Relaxed surfaces of AlAs2LiRb2 (Pmmn)

Miller indices refer to the conventional cell with roughly a = 4.2 Å, b = 10.5 Å, c = 7.5 Å. A slab's termination, or an adsorbate's site, needn't be the most stable one. Unless it was free, the lattice is the bulk crystal's, which may come from another functional.

A (101) slab (6 Al, 12 As, 6 Li and 12 Rb atoms), relaxed in r2SCAN+rVV10:
36
Lattice="8.5667 0 0 0 10.5013 0 0 0 28.1176" pbc="T T F"
Li 6.482 2.625 8.03
As 4.284 2.625 8.891
As 0.033 2.625 9.259
Rb 2.118 5.921 9.843
Rb 2.118 9.831 9.843
Al 2.288 2.625 9.997
Rb 6.389 5.452 10.065
Rb 6.389 10.3 10.065
Li 4.581 2.625 11.402
As 4.326 7.876 11.574
As 8.514 7.876 11.62
Al 8.496 2.625 11.656
As 2.184 2.625 12.463
Al 6.406 7.876 12.704
As 6.523 2.625 12.946
Li 2.178 7.876 12.937
Rb 4.303 0.076 13.973
Rb 4.303 5.174 13.973
Rb 0.196 5.327 14.145
Rb 0.196 10.425 14.145
Li 2.321 2.625 15.18
As 6.542 7.876 15.172
Al 6.659 2.625 15.414
As 2.315 7.876 15.655
As 0.173 2.625 16.544
As 4.551 2.625 16.498
Al 4.57 7.876 16.461
Li 8.485 7.876 16.716
Rb 6.677 0.202 18.052
Rb 6.677 5.049 18.052
Al 2.211 7.876 18.121
Rb 2.381 0.671 18.275
Rb 2.381 4.58 18.275
As 4.466 7.876 18.858
As 0.215 7.876 19.227
Li 6.584 7.876 20.088

A (111) slab (8 Al, 16 As, 8 Li and 16 Rb atoms), relaxed in r2SCAN+rVV10 with the first 18 atoms held:
48
Lattice="8.5667 0 0 2.0339 11.116 0 0 0 29.5235" pbc="T T F"
As 4.196 2.888 12.726
As 8.563 2.873 12.77
Rb 6.327 0.086 13.012
Rb 4.274 11.03 13.068
As 2.038 8.243 13.31
As 6.405 8.228 13.354
Al 8.432 7.857 14.423
Li 4.308 7.828 14.506
Rb 6.327 4.91 14.686
Rb 2.24 5.01 14.837
Li 4.259 2.093 15.017
Al 8.701 2.064 15.101
As 2.162 1.693 16.169
As 6.529 1.677 16.214
Rb 2.24 9.835 16.512
Rb 6.327 10.007 16.455
As 4.371 7.033 16.798
As 8.57 7.048 16.754
Rb 8.584 0.325 8.031
Rb 6.102 7.203 8.003
Rb 4.275 0.505 8.408
As 6.343 3.815 9.164
As 2.136 3.553 9.353
As 8.487 9.418 9.654
As 4.112 9.5 9.869
Li 8.419 2.86 10.118
Al 4.337 3.356 10.205
Al 1.96 9.127 10.813
Rb 8.553 6.196 10.986
Li 6.402 9.156 11.013
Rb 4.223 6.468 11.345
Al 2.078 3.076 11.691
Li 6.431 3.279 11.655
Al 6.489 6.845 17.832
Li 2.135 6.642 17.868
Rb 4.343 3.452 18.178
Li 2.165 0.765 18.51
Rb 8.581 3.724 18.537
Al 6.607 0.794 18.71
Al 4.229 6.565 19.318
Li 8.715 7.06 19.406
As 4.455 0.421 19.654
As 8.646 0.503 19.869
As 6.431 6.368 20.17
As 2.223 6.106 20.36
Rb 4.292 9.416 21.115
Rb 2.464 2.718 21.52
Rb 8.55 9.596 21.492

A (120) slab (8 Al, 16 As, 8 Li and 16 Rb atoms), relaxed in r2SCAN+rVV10:
48
Lattice="7.4809 0 0 0 13.4154 0 0 0 27.4257" pbc="T T F"
Rb 6.592 11.177 6.617
As 4.484 1.11 7.585
Rb 5.528 4.452 7.622
Li 4.614 7.59 7.923
As 6.995 8.043 7.883
Rb 1.819 3.097 9.149
Li 2.973 13.231 9.089
Al 5.667 13.34 9.147
Rb 2.097 9.906 9.219
As 3.035 6.502 9.383
Al 0.677 6.606 9.354
As 0.517 13.079 9.662
As 4.52 12.105 11.011
As 6.917 5.244 11.088
Li 4.251 5.267 11.14
Rb 5.545 8.502 11.1
Al 6.869 11.793 11.323
Rb 5.43 2.212 11.404
Li 3.213 10.707 12.69
Rb 1.959 0.599 12.791
Al 0.742 4.047 12.764
Rb 1.952 7.402 12.826
As 3.064 4.008 12.977
As 0.617 10.628 13.001
As 6.864 2.787 14.425
As 4.417 9.407 14.449
Rb 5.529 6.013 14.599
Rb 5.522 12.816 14.635
Li 4.268 2.708 14.735
Al 6.739 9.369 14.662
Rb 2.051 11.204 16.022
Al 0.612 1.622 16.103
Rb 1.936 4.913 16.326
Li 3.23 8.148 16.286
As 0.564 8.171 16.337
As 2.961 1.311 16.415
As 6.964 0.337 17.764
As 4.446 6.914 18.043
Al 6.804 6.81 18.071
Rb 5.384 3.51 18.207
Al 1.814 0.075 18.279
Li 4.508 0.184 18.336
Rb 5.662 10.319 18.276
As 0.486 5.372 19.543
Li 2.867 5.826 19.503
Rb 1.953 8.963 19.804
As 2.997 12.305 19.84
Rb 0.889 2.238 20.808

A (011) slab (4 Al, 8 As, 4 Li and 8 Rb atoms), relaxed in r2SCAN+rVV10:
24
Lattice="4.1742 0 0 0 12.8935 0 0 0 25.9948" pbc="T T F"
Rb 1.044 3.317 7.838
Li 1.044 12.89 7.909
As 3.131 5.992 8.012
Rb 3.131 9.586 8.383
As 3.131 0.244 8.857
Al 1.044 6.783 9.046
Al 3.131 1.744 10.666
As 1.044 8.295 10.867
Rb 1.044 11.696 11.473
Rb 3.131 5.39 11.609
As 1.044 2.472 11.77
Li 3.131 8.953 11.949
Li 1.044 3.941 14.045
As 3.131 10.422 14.225
Rb 1.044 7.503 14.385
Rb 3.131 1.197 14.522
As 3.131 4.599 15.128
Al 1.044 11.15 15.329
Al 3.131 6.111 16.949
As 1.044 12.649 17.138
Rb 1.044 3.307 17.611
As 1.044 6.902 17.983
Li 3.131 0.003 18.086
Rb 3.131 9.577 18.157

A (010) slab (2 Al, 4 As, 2 Li and 4 Rb atoms), relaxed in r2SCAN+rVV10:
12
Lattice="4.1742 0 0 0 7.4809 0 0 0 26.5452" pbc="T T F"
Rb 1.044 5.736 8.073
Li 1.044 3.09 10.292
As 3.131 4.478 10.411
Al 3.131 6.809 10.706
As 1.044 0.608 10.819
Rb 3.131 2.119 13.212
Rb 1.044 5.361 13.333
As 3.131 6.873 15.726
Al 1.044 0.672 15.839
As 1.044 3.003 16.134
Li 3.131 4.391 16.253
Rb 3.131 1.745 18.472

A (101) slab (10 Al, 20 As, 10 Li and 20 Rb atoms), relaxed in r2SCAN+rVV10 with the first 24 atoms held:
60
Lattice="8.5667 0 0 0 10.5013 0 0 0 35.4079" pbc="T T F"
Rb 0.206 5.323 14.114
Rb 0.206 10.429 14.114
Li 2.225 2.625 15.24
Al 6.667 2.625 15.329
As 2.337 7.876 15.303
As 6.536 7.876 15.256
Al 4.364 7.876 16.434
As 0.128 2.625 16.46
As 4.495 2.625 16.507
Li 0.24 7.876 16.522
Rb 2.259 0.072 17.649
Rb 2.259 5.179 17.649
Rb 6.739 5.323 17.759
Rb 6.739 10.429 17.759
Li 0.191 2.625 18.885
As 0.303 7.876 18.948
As 4.503 7.876 18.901
Al 4.634 2.625 18.974
As 6.661 2.625 20.105
Al 2.33 7.876 20.079
As 2.461 2.625 20.152
Li 6.772 7.876 20.168
Rb 0.225 0.072 21.294
Rb 0.225 5.179 21.294
Li 6.437 2.625 8.074
As 4.223 2.625 8.875
As 8.56 2.625 9.285
Rb 2.16 5.938 9.789
Rb 2.16 9.814 9.789
Al 2.246 2.625 10.015
Rb 6.446 5.511 9.994
Rb 6.446 10.241 9.994
Li 4.547 2.625 11.366
As 4.429 7.876 11.453
As 8.541 7.876 11.592
Al 8.473 2.625 11.674
As 2.157 2.625 12.487
Al 6.447 7.876 12.728
Li 2.269 7.876 12.8
As 6.459 2.625 12.92
Rb 4.284 0.008 13.859
Rb 4.284 5.243 13.859
Rb 4.714 5.259 21.549
Rb 4.714 10.493 21.549
As 2.538 7.876 22.488
Li 6.729 2.625 22.607
Al 2.55 2.625 22.679
As 6.841 7.876 22.921
Al 0.524 7.876 23.734
As 0.457 2.625 23.816
As 4.569 2.625 23.955
Li 4.45 7.876 24.042
Rb 2.552 0.26 25.414
Rb 2.552 4.991 25.414
Al 6.751 7.876 25.393
Rb 6.838 0.687 25.618
Rb 6.838 4.564 25.618
As 0.438 7.876 26.122
As 4.775 7.876 26.532
Li 2.561 7.876 27.334

A (120) slab (12 Al, 24 As, 12 Li and 24 Rb atoms), relaxed in r2SCAN+rVV10 with the first 24 atoms held:
72
Lattice="7.4809 0 0 0 13.4154 0 0 0 33.9607" pbc="T T F"
Li 4.295 2.704 14.53
As 6.894 2.704 14.53
Rb 5.498 6.002 14.485
As 4.423 9.412 14.53
Al 6.744 9.412 14.53
Rb 5.498 12.822 14.574
Rb 1.983 11.411 16.119
Al 0.737 1.406 16.163
As 3.058 1.406 16.163
Rb 1.983 4.816 16.208
As 0.587 8.113 16.163
Li 3.186 8.113 16.163
Li 4.295 0.107 17.797
As 6.894 0.107 17.797
Rb 5.498 3.404 17.752
As 4.423 6.815 17.797
Al 6.744 6.815 17.797
Rb 5.498 10.225 17.842
As 0.587 5.516 19.431
Li 3.186 5.516 19.431
Rb 1.983 8.813 19.386
Al 0.737 12.223 19.431
As 3.058 12.223 19.431
Rb 1.983 2.218 19.476
Rb 6.56 11.164 6.589
As 4.458 1.093 7.554
Rb 5.525 4.431 7.573
Li 4.583 7.582 7.854
As 6.96 8.04 7.882
Li 2.949 13.22 9.055
Al 5.643 13.327 9.113
Rb 1.828 3.106 9.177
Rb 2.081 9.902 9.177
As 3.003 6.499 9.298
Al 0.646 6.587 9.337
As 0.497 13.083 9.618
Li 4.254 5.269 11.024
As 4.509 12.068 10.976
As 6.898 5.235 11.106
Rb 5.492 8.49 11.052
Al 6.862 11.785 11.269
Rb 5.468 2.186 11.4
Rb 1.976 0.612 12.749
Rb 1.954 7.387 12.731
Li 3.241 10.7 12.731
Al 0.725 3.998 12.796
As 3.053 4.035 12.832
As 0.644 10.642 12.943
As 6.837 10.994 21.017
As 4.427 4.185 21.129
Rb 5.527 0.833 21.229
Al 6.756 4.222 21.164
Rb 5.504 7.608 21.212
Li 4.24 10.936 21.23
Rb 2.013 6.035 22.561
Al 0.619 9.85 22.692
As 0.583 2.985 22.855
Li 3.227 2.952 22.936
Rb 1.989 13.145 22.909
As 2.972 9.568 22.984
As 6.984 8.553 24.343
Al 6.835 1.633 24.624
As 4.478 1.721 24.662
Rb 5.653 5.114 24.784
Al 1.838 8.309 24.847
Rb 5.4 11.734 24.784
Li 4.532 8.415 24.906
As 0.521 0.18 26.079
Li 2.898 0.638 26.106
Rb 1.956 3.789 26.388
As 3.023 7.127 26.407
Rb 0.921 10.472 27.372

A (011) slab (6 Al, 12 As, 6 Li and 12 Rb atoms), relaxed in r2SCAN+rVV10 with the first 12 atoms held:
36
Lattice="4.1742 0 0 0 12.8935 0 0 0 32.0878" pbc="T T F"
As 3.131 10.415 14.043
Li 1.044 3.987 14.069
Rb 1.044 7.525 14.387
Rb 3.131 1.209 14.571
As 3.131 4.704 15.077
Al 1.044 11.183 15.121
Al 3.131 6.051 16.967
As 1.044 12.529 17.011
Rb 1.044 3.131 17.517
Rb 3.131 9.709 17.701
Li 3.131 0.354 18.019
As 1.044 6.819 18.045
Rb 1.044 3.292 7.784
Li 1.044 0.007 7.888
As 3.131 5.966 7.923
Rb 3.131 9.567 8.321
As 3.131 0.278 8.831
Al 1.044 6.753 8.96
Al 3.131 1.741 10.677
As 1.044 8.251 10.79
Rb 1.044 11.676 11.374
Rb 3.131 5.385 11.537
As 1.044 2.458 11.798
Li 3.131 8.921 11.856
Li 1.044 8.313 20.232
As 3.131 1.882 20.29
Rb 1.044 11.849 20.551
Rb 3.131 5.558 20.713
As 3.131 8.983 21.297
Al 1.044 2.6 21.411
Al 3.131 10.481 23.128
As 1.044 4.062 23.257
Rb 1.044 7.667 23.766
Li 3.131 4.334 24.2
As 1.044 11.268 24.165
Rb 3.131 1.048 24.304
